Relaxed structures: P-3m1 TiTe2(0001) on R-3m MgAl2Se4(0001)

1 cell of TiTe2(0001) on 1 of MgAl2Se4(0001), with [2-1-10] along [1-210]; the film is strained by +2.4% and +2.4% in the plane and −2.9% along its normal. The learned potential PET-MAD placed the film on the substrate, for up to three pairs of terminations. DFT then relaxed up to 6 Å on each side of the interface, with the rest of the substrate held and the rest of the film rigid, and the same atoms of each slab alone.

The interface (4 Al, 2 Mg, 8 Se, 4 Te and 2 Ti atoms), relaxed in r2SCAN+rVV10:
20
Lattice="3.8742 0 0 -1.9371 3.3551 0 0 0 50.4" pbc="T T F"
Se 1.94 1.104 7.519
Al 0.003 2.222 8.578
Se 0.001 2.236 10.862
Mg 1.937 1.118 12.296
Se 0 0 13.728
Al 0 0 16.013
Se 1.937 1.118 17.065
Se 0 0 20.384
Al 1.937 1.118 21.436
Se 1.937 1.118 23.721
Mg 0 0 25.153
Se 0 2.236 26.583
Al -0.002 2.234 28.866
Se 1.935 3.353 29.919
Te 1.933 1.113 33.264
Ti 0.002 2.229 34.923
Te 1.941 3.344 36.578
Te 1.942 1.106 39.803
Ti 0.002 2.209 41.464
Te 1.943 3.339 43.129

The strained slab of P-3m1 TiTe2(0001) alone (4 Te and 2 Ti atoms), relaxed in r2SCAN+rVV10:
6
Lattice="3.8742 0 0 -1.9371 3.3551 0 0 0 23.04" pbc="T T F"
Te 1.927 1.099 6.533
Ti -0.005 2.214 8.203
Te 1.934 3.331 9.854
Te 1.941 1.11 13.035
Ti 0.001 2.213 14.695
Te 1.941 3.343 16.361
